Relaxed crystal structures

NpIrP (I41md), relaxed in r2SCAN:
{"group": "I4_1md", "cell": {"a": 3.982, "c": 14.495}, "sites": [["Np", "4a", 0, 0, 0], ["Ir", "4a", 0, 0, 0.4126], ["P", "4a", 0, 0, 0.5762]]}

LaIrP (P213), relaxed in r2SCAN:
{"group": "P2_13", "cell": {"a": 6.31}, "sites": [["La", "4a", 0.0982, 0.0982, 0.0982], ["Ir", "4a", 0.4166, 0.4166, 0.4166], ["P", "4a", 0.8257, 0.8257, 0.8257]]}

IrSnSb (F-43m), relaxed in r2SCAN:
{"group": "F-43m", "cell": {"a": 6.401}, "sites": [["Sb", "4a", 0, 0, 0], ["Sn", "4b", 0.5, 0.5, 0.5], ["Ir", "4c", 0.25, 0.25, 0.25]]}

IrZnSn (F-43m), relaxed in r2SCAN:
{"group": "F-43m", "cell": {"a": 6.11}, "sites": [["Zn", "4a", 0, 0, 0], ["Sn", "4b", 0.5, 0.5, 0.5], ["Ir", "4c", 0.25, 0.25, 0.25]]}

IrPbSn (F-43m), relaxed in r2SCAN:
{"group": "F-43m", "cell": {"a": 6.506}, "sites": [["Pb", "4a", 0, 0, 0], ["Sn", "4b", 0.5, 0.5, 0.5], ["Ir", "4c", 0.25, 0.25, 0.25]]}

IrGaSn (F-43m), relaxed in r2SCAN:
{"group": "F-43m", "cell": {"a": 6.136}, "sites": [["Ga", "4a", 0, 0, 0], ["Sn", "4b", 0.5, 0.5, 0.5], ["Ir", "4c", 0.25, 0.25, 0.25]]}

IrInSn (Fddd), relaxed in r2SCAN:
{"group": "Fddd", "origin": 2, "cell": {"a": 5.555, "b": 9.929, "c": 17.46}, "sites": [["Ir", "16g", 0.125, 0.125, 0.4932], ["In", "16g", 0.125, 0.125, 0.0417], ["Sn", "16f", 0.125, 0.4691, 0.125]]}

IrInSn (P4/nmm), relaxed in r2SCAN:
{"group": "P4/nmm", "origin": 1, "cell": {"a": 4.506, "c": 6.319}, "sites": [["In", "2a", 0, 0, 0], ["Sn", "2b", 0, 0, 0.5], ["Ir", "2c", 0, 0.5, 0.2661]]}
